Relaxed structures from a DFT study of Si substituting for Al at the Σ3 (112)[1-10] symmetric tilt grain boundary in CsCl-type RuAl

They can include metastable forms and reference structures, such as a clean host or a free molecule. Learned potentials proposed many of the starting structures, and made any amorphous part.

A bicrystal and its third vector (Al87Ru88Si), relaxed in r2SCAN:
176
Lattice="8.4373 5.1668 -0.004 -8.4373 5.1668 -0.004 0 -0.0209 27.0514" pbc="T T T"
Al 1.054 0.949 -0.001
Ru -3.164 3.514 0.004
Ru 1.054 3.514 0
Ru 5.273 3.513 0.003
Al -3.164 6.115 -0.001
Al 1.054 6.115 -0.001
Al 5.273 6.115 -0.001
Ru 1.054 8.68 -0.001
Ru -5.274 5.13 1.259
Ru -1.055 5.129 1.258
Ru 3.163 5.13 1.255
Ru 7.382 5.13 1.258
Al -1.055 2.568 1.368
Al 3.163 2.568 1.361
Al -1.055 7.734 1.361
Al 3.164 7.734 1.361
Ru 1.054 1.676 2.455
Al -3.164 4.265 2.523
Al 1.054 4.265 2.519
Al 5.273 4.265 2.521
Ru -3.165 6.843 2.454
Ru 1.055 6.843 2.454
Ru 5.272 6.843 2.455
Al 1.053 9.432 2.517
Al -1.055 0.873 3.749
Ru -5.275 3.45 3.739
Ru -1.055 3.451 3.744
Ru 3.164 3.45 3.735
Al -5.273 6.039 3.742
Al -1.055 6.039 3.742
Al 3.163 6.039 3.746
Ru -1.055 8.617 3.736
Al -3.167 2.567 4.923
Al 1.056 2.567 4.919
Ru -7.384 5.159 4.934
Ru -3.163 5.16 4.937
Ru 1.052 5.16 4.933
Ru 5.273 5.159 4.934
Al -3.164 7.735 4.921
Al 1.053 7.735 4.92
Ru -1.055 1.736 6.17
Al -5.273 4.32 6.17
Al -1.055 4.322 6.184
Al 3.162 4.32 6.166
Ru -5.272 6.901 6.164
Ru -1.055 6.896 6.165
Ru 3.161 6.901 6.168
Al -1.055 9.485 6.168
Al 1.052 0.849 7.361
Ru -3.164 3.433 7.366
Ru 1.053 3.433 7.362
Ru 5.269 3.431 7.369
Al -3.16 6.015 7.372
Al 1.05 6.015 7.372
Al 5.275 6.015 7.361
Ru 1.058 8.598 7.365
Al -1.055 2.605 8.614
Al 3.172 2.596 8.612
Ru -5.277 5.178 8.593
Ru -1.055 5.188 8.649
Ru 3.167 5.178 8.597
Ru 7.382 5.177 8.603
Al -1.055 7.784 8.579
Al 3.155 7.762 8.612
Ru 1.053 1.716 9.796
Al -3.193 4.277 9.771
Al 1.082 4.277 9.767
Al 5.277 4.29 9.79
Ru -3.12 6.87 9.819
Ru 1.01 6.87 9.819
Ru 5.274 6.882 9.796
Al 1.05 9.457 9.786
Al -1.055 0.9 11.009
Al -5.261 6.062 11.001
Si -1.055 6.081 10.992
Al 3.151 6.063 11.005
Ru -5.275 3.485 11.073
Ru -1.055 3.547 11.069
Ru 3.164 3.485 11.069
Ru -1.055 8.602 11.069
Al -3.159 2.614 12.169
Al 1.049 2.614 12.165
Ru -3.102 5.229 12.227
Ru 0.991 5.229 12.227
Al -3.186 7.795 12.186
Al 1.075 7.795 12.186
Ru -7.384 5.212 12.261
Ru 5.273 5.212 12.265
Ru -1.055 1.639 13.516
Al -5.247 4.216 13.516
Al 3.137 4.216 13.512
Ru -5.27 6.808 13.51
Ru -1.055 6.792 13.473
Ru 3.159 6.808 13.514
Al -1.055 9.369 13.514
Al -1.055 4.186 13.562
Ru -7.379 5.159 14.773
Ru -3.161 5.166 14.77
Ru 1.05 5.166 14.77
Ru 5.268 5.159 14.777
Al -3.166 2.557 14.888
Al 1.055 2.557 14.884
Al -3.165 7.721 14.888
Al 1.054 7.721 14.888
Al -1.055 0.861 16.032
Ru -1.055 3.447 15.99
Ru -5.276 3.457 15.976
Ru 3.165 3.457 15.972
Al -5.27 6.033 16.027
Al -1.055 6.03 16.019
Al 3.16 6.033 16.031
Ru -1.055 8.618 15.966
Ru 1.055 1.675 17.255
Al -3.166 4.255 17.262
Al 1.056 4.255 17.258
Al 5.273 4.252 17.269
Ru -3.161 6.842 17.256
Ru 1.051 6.842 17.256
Ru 5.272 6.842 17.255
Al 1.053 9.419 17.265
Al -1.055 2.558 18.446
Al 3.165 2.56 18.436
Ru -5.274 5.136 18.444
Ru -1.055 5.136 18.446
Ru 3.163 5.136 18.448
Ru 7.382 5.135 18.446
Al -1.055 7.727 18.438
Al 3.162 7.726 18.436
Al 1.054 0.808 19.687
Ru -3.166 3.393 19.686
Ru 1.055 3.393 19.682
Ru 5.273 3.393 19.689
Al -3.164 5.975 19.687
Al 1.054 5.975 19.687
Al 5.273 5.975 19.687
Ru 1.054 8.559 19.685
Ru -1.055 1.696 20.888
Al -5.274 4.282 20.885
Al -1.055 4.281 20.883
Al 3.163 4.282 20.881
Ru -5.274 6.864 20.879
Ru -1.055 6.864 20.883
Ru 3.163 6.864 20.883
Al -1.055 9.448 20.881
Al -3.165 2.53 22.132
Al 1.054 2.53 22.128
Ru -7.383 5.121 22.123
Ru -3.165 5.121 22.123
Ru 1.054 5.121 22.119
Ru 5.273 5.121 22.123
Al -3.165 7.696 22.13
Al 1.054 7.696 22.13
Al -1.055 0.834 23.31
Ru -5.274 3.412 23.317
Ru -1.055 3.412 23.317
Ru 3.163 3.412 23.313
Al -5.274 6.001 23.301
Al -1.055 6.001 23.305
Al 3.163 6.001 23.305
Ru -1.055 8.579 23.313
Al -3.164 4.226 24.537
Al 1.054 4.226 24.533
Al 5.272 4.226 24.537
Al 1.054 9.393 24.533
Ru 1.054 1.637 24.595
Ru -3.165 6.804 24.595
Ru 1.054 6.804 24.595
Ru 5.273 6.804 24.595
Al -1.055 2.529 25.693
Al 3.163 2.529 25.688
Al -1.055 7.696 25.688
Al 3.163 7.696 25.688
Ru -5.274 5.091 25.799
Ru -1.055 5.092 25.798
Ru 3.163 5.091 25.795
Ru 7.382 5.091 25.799

A bicrystal and its third vector (Al43Ru44Si), relaxed in r2SCAN:
88
Lattice="4.2186 5.1668 -0.0072 -4.2186 5.1668 -0.0072 0 -0.0377 27.027" pbc="T T T"
Ru 1.055 3.517 0.004
Al -3.163 6.12 -0.004
Al 1.054 6.12 0.003
Ru 1.055 8.684 0.004
Ru -1.055 5.134 1.265
Ru 3.164 5.135 1.259
Al -1.055 2.572 1.373
Al -1.055 7.738 1.357
Ru 1.054 1.678 2.458
Al -3.164 4.267 2.528
Al 1.055 4.267 2.521
Ru 1.055 6.845 2.458
Ru -1.055 3.453 3.748
Al -1.055 6.04 3.738
Al 3.164 6.042 3.75
Ru -1.055 8.619 3.732
Al 1.054 2.568 4.922
Ru -3.164 5.16 4.941
Ru 1.054 5.16 4.934
Al 1.055 7.734 4.922
Ru -1.055 1.735 6.18
Al -1.055 4.325 6.186
Al 3.164 4.318 6.17
Ru -1.055 6.898 6.159
Ru 1.046 3.431 7.364
Al -3.156 6.015 7.364
Al 1.047 6.015 7.371
Ru 1.063 8.598 7.364
Al -1.055 2.599 8.626
Ru -1.055 5.187 8.643
Ru 3.164 5.185 8.6
Al -1.055 7.782 8.569
Ru 1.091 1.702 9.819
Al -3.195 4.272 9.776
Al 1.086 4.272 9.769
Ru 1.018 6.869 9.819
Si -1.055 6.074 10.985
Al 3.164 6.058 10.998
Ru -1.055 3.536 11.061
Ru -1.055 8.597 11.06
Al 1.027 2.64 12.18
Ru -3.113 5.232 12.21
Ru 1.004 5.232 12.217
Al 1.082 7.807 12.18
Ru -1.055 6.782 13.448
Ru -1.055 1.623 13.499
Al 3.164 4.201 13.489
Al -1.055 4.178 13.553
Ru -3.165 5.124 14.752
Ru 1.055 5.124 14.758
Al 1.053 2.516 14.875
Al 1.056 7.683 14.875
Ru -1.055 8.585 15.939
Ru -1.055 3.419 15.981
Al -1.055 5.998 15.989
Al 3.164 5.997 16.008
Ru 1.057 1.639 17.24
Al -3.167 4.218 17.25
Al 1.057 4.218 17.243
Ru 1.053 6.805 17.24
Al -1.055 2.524 18.432
Ru -1.055 5.104 18.42
Ru 3.164 5.102 18.428
Al -1.055 7.695 18.408
Ru 1.056 3.36 19.665
Al -3.165 5.941 19.664
Al 1.055 5.941 19.671
Ru 1.054 8.526 19.665
Ru -1.055 1.666 20.873
Al -1.055 4.251 20.868
Al 3.164 4.252 20.861
Ru -1.055 6.834 20.856
Al 1.055 2.498 22.111
Ru -3.164 5.089 22.109
Ru 1.054 5.089 22.101
Al 1.055 7.665 22.111
Ru -1.055 3.382 23.3
Al -1.055 5.971 23.279
Al 3.164 5.971 23.288
Ru -1.055 8.549 23.286
Al -3.164 4.196 24.522
Al 1.055 4.196 24.515
Ru 1.055 1.607 24.575
Ru 1.054 6.774 24.575
Al -1.055 2.501 25.676
Al -1.055 7.668 25.662
Ru -1.055 5.065 25.782
Ru 3.164 5.064 25.777
